Relaxed surfaces of Cs2SnCaI6 (P21/c)

Miller indices refer to the conventional cell with roughly a = 12.3 Å, b = 8.5 Å, c = 8.7 Å, beta = 90.5°. A slab's termination, or an adsorbate's site, needn't be the most stable one. Unless it was free, the lattice is the bulk crystal's, which may come from another functional.

A (100) slab (2 Ca, 4 Cs, 12 I and 2 Sn atoms), relaxed in r2SCAN+rVV10 with the first 10 atoms held:
20
Lattice="8.4124 0 0 0 8.7411 0 0 0 25.9838" pbc="T T F"
Cs 0.202 3.694 11.667
I 4.782 4.275 11.684
Cs 4.005 8.065 11.667
I 7.837 8.645 11.684
I 2.533 1.66 14.338
I 1.673 6.031 14.338
Ca 4.206 4.266 14.731
Ca 0 8.637 14.731
I 6.739 2.502 15.124
I 5.879 6.873 15.124
I 6.881 2.678 8.366
I 5.738 7.048 8.366
Sn 4.332 4.058 8.711
Sn 8.287 8.429 8.711
I 2.567 1.714 9.21
I 1.64 6.084 9.21
Cs 4.205 0.419 17.562
Cs 0.001 4.79 17.562
I 3.84 4.259 17.81
I 0.366 8.63 17.81

A (001) slab (4 Ca, 8 Cs, 24 I and 4 Sn atoms), relaxed in r2SCAN+rVV10:
40
Lattice="8.4124 0 0 0 12.2786 0 0 0 33.0158" pbc="T T F"
I 6.96 0.283 8.262
I 6.94 6.023 8.38
Sn 4.443 0.202 9.649
I 3.675 3.194 9.656
I 4.248 9.191 9.817
Ca 4.486 6.13 10.046
Cs 8.147 9.24 10.051
Cs 8.206 3.163 10.523
I 1.779 6.413 11.725
I 1.664 12.09 11.771
I 5.735 0.402 12.299
I 5.904 5.785 12.721
Cs 3.946 9.294 13.668
Sn 0.049 0.039 14.212
I 7.859 9.203 14.207
Ca 0.11 6.165 14.338
I 0.538 3.113 14.399
Cs 4.385 3.059 14.935
I 2.401 11.929 16.012
I 2.637 6.591 16.059
I 6.608 0.473 17.004
I 6.843 5.811 16.956
Cs 0.179 9.343 18.08
I 4.744 9.289 18.617
Ca 4.316 6.237 18.678
Sn 4.255 0.085 18.804
I 3.653 3.199 18.809
Cs 8.153 3.108 19.348
I 1.697 6.617 20.295
I 1.529 12 20.717
I 5.87 0.312 21.245
I 5.986 5.989 21.291
Cs 4 9.239 22.493
Cs 3.94 3.162 22.965
Ca 0.28 6.272 22.97
I 0.042 3.211 23.199
I 7.881 9.208 23.36
Sn 0.237 12.2 23.367
I 2.734 6.38 24.636
I 2.754 12.119 24.753

A (010) slab (4 Ca, 8 Cs, 24 I and 4 Sn atoms), relaxed in r2SCAN+rVV10:
40
Lattice="8.7411 0 0 -0.0694 12.2784 0 0 0 32.3451" pbc="T T F"
I 1.588 0.082 8.151
I 1.681 5.988 8.245
Sn 4.093 0.004 9.586
I 4.447 9.165 9.56
Cs 0.003 3.089 10.019
Ca 4.065 6.13 10.01
Cs 0.546 9.146 10.17
I 4.524 3.112 10.306
I 6.905 6.396 11.46
I 6.956 11.985 11.514
I 2.668 12.053 12.185
I 2.532 6.421 12.607
I 8.717 3.12 13.835
Cs 4.856 9.284 13.8
Sn 8.572 12.262 13.963
Ca 8.554 6.173 14.1
Cs 3.885 2.998 14.259
I -0.038 9.214 14.539
I 6.258 0.253 15.73
I 5.905 5.911 15.651
I 1.887 0.253 16.615
I 1.534 5.911 16.694
I 4.332 9.214 17.806
Cs 8.255 2.998 18.086
Ca 4.184 6.173 18.245
Sn 4.202 12.262 18.382
I 4.346 3.12 18.51
Cs 0.486 9.284 18.545
I 6.903 6.421 19.738
I 7.038 12.053 20.16
I 2.585 11.985 20.831
I 2.535 6.396 20.885
I 0.154 3.112 22.039
Cs 4.916 9.146 22.175
Cs 4.374 3.089 22.326
Ca 8.436 6.13 22.335
Sn 8.463 0.004 22.759
I 0.077 9.165 22.785
I 6.052 5.988 24.1
I 5.958 0.082 24.194

A (011) slab (4 Ca, 8 Cs, 24 I and 4 Sn atoms), relaxed in r2SCAN+rVV10 with the first 8 atoms held:
40
Lattice="12.1316 0 0 -0.05 12.2785 0 0 0 28.5487" pbc="T T F"
Cs 9.382 3.019 13.72
Cs 3.037 3.018 14.011
I 12.076 0.342 14.297
I 12.086 5.687 14.291
I 7.223 6.473 14.258
I 7.233 11.818 14.251
Cs 4.141 9.142 14.538
Cs 9.927 9.141 14.828
I 0.725 11.835 8.043
I 0.766 6.678 8.153
Cs 10.09 9.146 8.671
Cs 3.193 9.238 9.202
I 9.584 0.441 10.519
I 9.455 5.599 10.559
I 6.756 9.011 10.583
I 0.98 3.053 10.795
Sn 0.41 0.079 10.887
Ca 0.395 6.079 11.089
Ca 6.559 6.032 11.399
Sn 6.501 12.208 11.457
I 6.094 2.983 11.692
I 3.512 6.384 11.799
I 0.14 9.12 11.77
I 3.533 11.878 11.988
I 3.644 0.282 16.56
I 3.665 5.776 16.75
I 7.038 3.04 16.778
I 1.083 9.176 16.857
Ca 0.619 6.128 17.15
Sn 0.627 12.231 17.091
Ca 6.782 6.081 17.46
Sn 6.767 12.081 17.662
I 6.198 9.107 17.754
I 0.422 3.148 17.966
I 9.854 6.561 17.989
I 9.726 11.719 18.03
Cs 3.984 2.922 19.347
Cs 9.219 3.014 19.877
I 6.412 5.482 20.395
I 6.452 0.325 20.506

A (21-1) slab (6 Ca, 12 Cs, 36 I and 6 Sn atoms), relaxed in r2SCAN+rVV10:
60
Lattice="12.1316 0 0 0.4147 17.2208 0 0 0 28.8128" pbc="T T F"
I 11.922 6.127 8.186
I 6.25 11.444 8.439
I 0.631 14.245 8.456
I 5.911 2.937 8.561
I 9.645 17.053 9.193
I 3.285 8.07 9.816
Sn 12.458 16.736 9.934
Sn 6.078 0.403 10.007
Cs 2.549 4.164 9.998
Ca 0.21 8.402 10.073
Ca 6.234 8.995 10.106
Cs 9.209 4.303 10.169
Cs 9.528 12.96 10.228
I 9.322 9.06 10.259
Cs 3.678 13.267 10.572
I 3.181 0.262 10.733
I 0.833 10.964 11.882
I 11.776 2.291 12.042
I 6.457 6.294 11.95
I 6.811 14.838 12.059
I 6.911 1.79 12.516
I 11.901 6.698 12.539
I 11.989 15.311 12.523
I 5.714 10.463 12.671
I 3.282 4.037 13.75
Cs 3.028 8.106 13.928
I 9.568 12.141 14.248
Cs 8.809 8.396 14.279
Sn 0.232 4.25 14.406
Sn 6.298 4.25 14.406
Ca 0.44 12.86 14.406
Ca 6.506 12.86 14.406
Cs 3.787 0.104 14.534
I 3.443 13.58 14.565
Cs 9.568 0.394 14.885
I 9.315 4.463 15.062
I 7.297 15.258 16.142
I 0.695 1.803 16.274
I 5.685 6.71 16.297
I 1.022 10.41 16.29
I 0.821 6.209 16.77
I 6.2 10.882 16.754
I 6.139 2.206 16.862
I 12.178 14.757 16.931
I 9.416 8.238 18.08
Cs 9.333 12.453 18.241
Cs 3.387 4.197 18.643
Cs 3.483 12.761 18.584
I 3.689 16.661 18.554
Ca 0.255 0.098 18.74
Ca 6.777 16.725 18.707
Cs 10.047 4.336 18.815
Sn 6.518 8.097 18.806
Sn 0.553 8.985 18.878
I 9.311 0.43 18.997
I 3.366 8.667 19.62
I 6.685 5.563 20.251
I 12.38 11.476 20.357
I 6.761 14.276 20.374
I 0.674 2.373 20.626

A (211) slab (6 Ca, 12 Cs, 36 I and 6 Sn atoms), relaxed in r2SCAN+rVV10 with the first 20 atoms held:
60
Lattice="12.1316 0 0 -0.5147 17.2883 0 0 0 28.7666" pbc="T T F"
I 5.868 1.986 12.514
I 11.562 6.891 12.529
I 5.598 10.671 12.537
I 0.41 15.556 12.495
I 9.019 13.276 13.679
Cs 8.867 9.204 13.994
I 3.212 5.22 14.214
Cs 2.522 8.999 14.201
Sn 0.182 4.487 14.383
Sn 6.248 4.487 14.383
Ca -0.075 13.131 14.383
Ca 5.991 13.131 14.383
I 9.284 3.754 14.553
Cs 9.46 17.263 14.566
Cs 3.114 17.059 14.772
I 2.963 12.987 15.087
I 0.935 2.083 16.238
I 6.384 15.591 16.23
I 6.628 6.988 16.253
I 11.571 10.706 16.272
I -0.402 14.961 8.118
I 6.704 2.667 8.257
I 5.71 11.758 8.398
I 0.163 5.503 8.562
I 3.354 0.182 9.303
Sn 0.138 8.067 9.884
Sn 6.155 9.301 9.921
Cs 8.862 13.396 9.943
Cs 2.566 13.367 10.003
Ca -0.139 17.215 10.048
Ca 6.336 0.339 10.067
I 9.029 9.597 10.079
Cs 3.684 4.242 10.198
I 2.974 8.051 10.434
I 9.42 0.033 10.571
Cs 9.318 4.038 10.618
I 0.589 2.491 11.919
I 6.676 6.43 11.938
I 5.49 15.022 11.888
I 0.207 11.165 12.014
I 5.82 2.544 16.829
I 11.908 6.483 16.847
I -0.357 15.097 16.752
I 6.492 11.24 16.878
Cs 3.178 4.936 18.149
I 3.077 8.941 18.196
I 9.523 0.923 18.332
Cs 8.813 4.732 18.569
Ca 6.16 8.635 18.7
Ca -0.011 9.048 18.719
I 2.953 16.665 18.687
Cs 3.12 12.866 18.824
Cs 9.415 12.896 18.763
Sn 5.827 16.961 18.846
Sn 0.227 0.907 18.883
I 9.142 8.792 19.464
I 0.201 3.471 20.205
I 6.271 14.504 20.369
I 5.793 6.306 20.509
I 0.252 11.301 20.648

A (111) slab (4 Ca, 8 Cs, 24 I and 4 Sn atoms), relaxed in r2SCAN+rVV10 with the first 14 atoms held:
40
Lattice="12.1316 0 0 5.7835 13.7144 0 0 0 27.2334" pbc="T T F"
Cs 8.867 12.67 11.767
I 12.732 5.722 11.884
Cs 14.654 12.541 12.027
I 5.868 5.352 12.627
I 15.344 8.957 13.226
I 5.788 1.097 13.458
Sn 6.248 8.314 13.617
Sn 12.314 8.314 13.617
I 0.925 1.817 13.776
I 9.284 7.671 14.008
I 6.628 11.275 14.607
Cs 9.974 4.087 15.206
I 11.896 10.906 15.349
Cs 3.629 3.958 15.466
Sn 5.655 11.212 8.125
I 6.627 4.773 8.419
I 15.125 10.46 8.601
I 6.309 -0.001 9.466
Cs 3.724 6.784 9.842
I 17.671 13.605 9.854
I 3.066 2.806 9.999
Cs 9.23 6.62 10.347
I 6.766 9.579 10.254
Ca 6.203 2.743 10.65
Ca 12.383 2.786 11.054
I 11.697 9.78 11.192
I 9.351 2.894 11.482
I 9.544 0.023 15.69
Ca 6.471 0.309 16.225
I 5.856 7.344 16.336
Ca 0.476 0.022 16.479
I 13.248 6.659 16.639
Cs 15.411 10.065 16.893
I 3.516 0.159 17.118
I 6.864 3.033 17.323
Cs 8.763 9.844 17.41
I 12.18 2.762 18.119
I 9.577 6.153 18.582
I 5.85 11.934 18.845
Sn 12.267 5.501 19.116

A (11-1) slab (4 Ca, 8 Cs, 24 I and 4 Sn atoms), relaxed in r2SCAN+rVV10 with the first 19 atoms held:
40
Lattice="12.1316 0 0 -5.8834 13.6718 0 0 0 28.0827" pbc="T T F"
I 6.758 7.181 11.696
Sn 0 0 11.885
Sn 6.066 0 11.885
I -0.51 6.491 12.074
I -2.848 13.591 12.633
Cs 8.917 3.847 12.745
I 0.6 10.72 12.889
Cs 2.572 3.974 13.006
I 5.868 11.085 13.634
I 3.235 7.551 14.239
I -0.52 1.703 14.449
Ca 0.207 8.169 14.606
Ca 6.273 8.169 14.606
I 6.818 0.963 14.764
I -2.82 8.786 14.974
I 6.678 5.253 15.579
Cs -2.157 12.363 16.207
I -0.186 5.618 16.324
Cs 3.629 12.491 16.468
I 0.071 8.686 8.497
I 9.086 5.237 8.572
I 3.277 6.03 9.045
Ca 0.045 5.774 9.205
Ca 6.198 5.384 9.369
I 6.616 11.887 9.536
I 0.318 2.807 10.144
Cs 3.48 9.729 10.595
I 5.622 2.959 10.979
Cs -2.635 9.814 10.991
I 9.016 0.15 11.079
I 3.161 2.784 16.569
Sn 0.237 2.421 17.233
I 0.735 9.824 17.197
I 5.885 9.129 17.485
Sn 6.334 3.037 17.563
Cs 3.088 6.686 17.942
I 9.202 2.654 18.21
I -5.26 13.343 18.188
Cs 8.93 6.853 18.288
I 5.921 4.85 19.792

A (201) slab (6 Ca, 12 Cs, 36 I and 6 Sn atoms), relaxed in r2SCAN+rVV10 with the first 24 atoms held:
60
Lattice="8.4124 0 0 0 21.42 0 0 0 31.2621" pbc="T T F"
I 2.533 19.544 12.562
I 6.766 9.546 13.051
I 2.56 8.36 13.201
I 6.739 19.783 13.689
Cs 4.005 4.902 14.046
Ca 4.206 0.034 14.378
I 7.837 5.368 14.392
Sn 4.206 10.744 14.378
I 0.575 16.119 14.365
Cs 4.408 16.585 14.711
I 1.673 1.705 15.068
I 5.853 13.128 15.556
I 1.647 11.941 15.706
I 5.879 1.944 16.194
Cs 0.202 8.483 16.551
Ca 0 3.615 16.884
I 4.782 8.949 16.897
Sn 0 14.325 16.884
I 3.631 19.701 16.87
Cs 8.211 20.167 17.216
I 2.533 5.286 17.573
I 6.766 16.709 18.062
I 2.56 15.522 18.211
I 6.739 5.525 18.7
I 2.25 1.292 8.264
I 5.953 12.66 8.383
Cs 4.041 19.451 9.183
Sn 3.986 3.364 9.312
I 0.343 9.255 9.397
I 7.837 19.746 9.403
Ca 4.053 14.403 9.746
I 1.539 16.059 9.706
Cs 4.357 9.379 9.81
I 5.845 5.984 10.548
I 1.828 4.72 10.654
I 5.793 16.358 11.181
Cs 0.201 1.336 11.602
Sn 8.333 7.369 11.595
I 4.769 1.746 11.713
Ca 0.005 17.956 11.776
I 3.296 12.53 11.916
Cs 7.925 13.019 11.948
Cs 3.719 12.05 19.314
I 7.502 12.539 19.346
I 0.563 1.903 19.549
Ca 4.211 7.113 19.486
Cs 4.408 2.312 19.66
Sn 4.126 17.699 19.667
I 1.587 8.71 20.081
I 6.034 20.349 20.609
I 1.639 19.085 20.714
Ca 8.259 10.666 21.516
Cs 0.151 15.69 21.452
I 5.745 9.01 21.557
Sn 8.192 0.284 21.95
I 3.631 5.322 21.859
I 4.55 15.813 21.865
Cs 8.247 5.618 22.079
I 1.747 12.409 22.879
I 6.457 2.357 22.999

A (101) slab (4 Ca, 8 Cs, 24 I and 4 Sn atoms), relaxed in r2SCAN+rVV10 with the first 16 atoms held:
40
Lattice="8.4124 0 0 0 15.1123 0 0 0 31.5341" pbc="T T F"
Cs 8.211 10.497 12.691
I 5.879 13.852 12.787
Ca 0 0.088 13.992
Sn 4.206 7.644 13.992
I 2.533 1.436 15.196
Cs 0.202 4.791 15.292
I 1.647 8.333 15.641
I 4.782 5.116 15.773
I 0.575 12.72 15.761
I 5.853 9.503 15.893
Cs 4.408 13.045 16.242
I 6.739 1.288 16.338
Ca 4.206 2.636 17.543
Sn 0 10.192 17.543
I 1.673 3.984 18.747
Cs 4.005 7.339 18.843
I 4.242 14.823 8.521
I 1.685 3.168 8.645
Cs 8.167 14.872 8.684
I 6.876 11.339 9.251
Sn 0.15 4.893 10.394
Ca 4.405 12.522 10.46
Cs 3.867 1.986 11.61
I 1.716 13.86 11.773
I 3.573 10.015 12.049
I 7.692 2.564 12.092
I 2.419 5.524 12.078
I 6.762 6.912 12.512
I 2.555 10.924 19.022
I 3.485 0.16 19.443
I 7.779 7.821 19.485
I 6.625 12.312 19.456
I 5.922 3.976 19.761
Cs 8.074 0.738 19.924
Ca 0.199 5.314 21.074
Sn 4.356 12.943 21.14
I 2.67 6.497 22.283
Cs 3.96 2.964 22.85
I 5.891 14.668 22.889
I 0.036 3.013 23.013

A (20-1) slab (6 Ca, 12 Cs, 36 I and 6 Sn atoms), relaxed in r2SCAN+rVV10 with the first 24 atoms held:
60
Lattice="8.4124 0 0 0 21.3064 0 0 0 31.3344" pbc="T T F"
I 2.56 19.652 12.565
I 6.739 8.297 13.07
I 2.533 9.438 13.227
I 6.766 19.39 13.732
Cs 4.005 12.886 14.063
I 0.575 1.76 14.432
Ca 4.206 7.081 14.408
I 7.837 12.402 14.384
Sn 4.206 17.735 14.408
Cs 4.408 1.277 14.753
I 1.647 16.08 15.084
I 5.879 4.725 15.588
I 1.673 5.866 15.746
I 5.853 15.818 16.251
Cs 0.202 9.314 16.582
Ca 0 3.51 16.927
I 4.782 8.83 16.903
Sn 0 14.163 16.927
I 3.631 19.495 16.95
Cs 8.211 19.011 17.271
I 2.56 12.508 17.602
I 6.739 1.153 18.107
I 2.533 2.294 18.265
I 6.766 12.246 18.769
I 2.833 16.373 8.014
I 6.643 5.448 8.841
Cs 4.083 19.807 9.162
I 7.997 19.496 9.255
Sn 4.392 3.757 9.434
I 0.601 8.844 9.377
Ca 4.066 14.239 9.612
Cs 4.423 8.534 9.823
I 1.692 1.791 9.931
I 5.924 11.97 10.362
I 1.652 13.067 10.875
I 5.798 1.768 11.043
Cs 0.38 16.582 11.521
Sn 0.08 21.256 11.605
Ca 0.021 10.556 11.75
I 5.008 16.02 11.825
I 3.576 5.268 11.853
Cs 8.196 4.816 12.246
Cs 3.99 5.775 19.089
I 7.782 5.323 19.481
I 0.802 15.877 19.51
Ca 4.227 0.035 19.585
Sn 4.286 10.641 19.729
Cs 4.587 15.315 19.813
I 1.592 8.823 20.292
I 5.858 18.831 20.459
I 1.718 19.927 20.972
I 5.899 8.8 21.404
Cs 0.217 2.057 21.512
Ca 8.272 17.658 21.723
Sn 0.186 6.834 21.9
I 4.808 1.747 21.958
I 3.791 12.402 22.08
Cs 8.289 12.09 22.172
I 2.437 5.143 22.494
I 7.04 15.524 23.32

A (110) slab (4 Ca, 8 Cs, 24 I and 4 Sn atoms), relaxed in r2SCAN+rVV10 with the first 12 atoms held:
40
Lattice="8.7411 0 0 -0.0694 14.8838 0 0 0 29.9476" pbc="T T F"
Ca 4.336 2.687 13.545
Sn 8.672 10.129 13.545
I 4.328 5.526 14.792
I 8.645 13.005 14.818
I 6.942 2.066 15.147
I 6.043 9.53 15.13
Cs 0.537 5.1 15.442
Cs 3.694 12.553 15.449
I 2.571 1.58 15.856
I 1.673 9.013 15.883
Ca 8.706 0.31 17.014
Sn 4.301 7.752 17.014
I 6.731 6.66 8.33
I 6.229 14.746 8.43
Cs 3.985 2.923 8.455
I 2.358 6.361 8.681
I 1.891 14.421 8.708
Cs 0.399 9.64 8.828
Sn 4.263 13.081 9.821
Ca 8.685 5.262 10.132
I 6.304 3.615 11.295
I 6.796 11.195 11.293
Cs 4.721 7.657 11.596
Cs 8.322 0.151 11.733
I 1.823 3.316 11.765
I 2.433 10.839 11.876
I 4.303 14.662 12.32
I 8.608 7.25 12.377
I 6.081 13.728 18.11
I 6.973 6.381 18.272
Cs 7.984 10.303 18.42
I 1.607 13.238 18.722
I 2.538 5.723 18.763
Cs 4.782 2.471 18.983
I 8.639 2.467 19.122
I 4.338 9.821 19.454
Ca 4.142 12.782 20.233
Sn 0.126 5.744 20.472
I 0.493 8.409 21.4
I 4.481 0.131 22.042
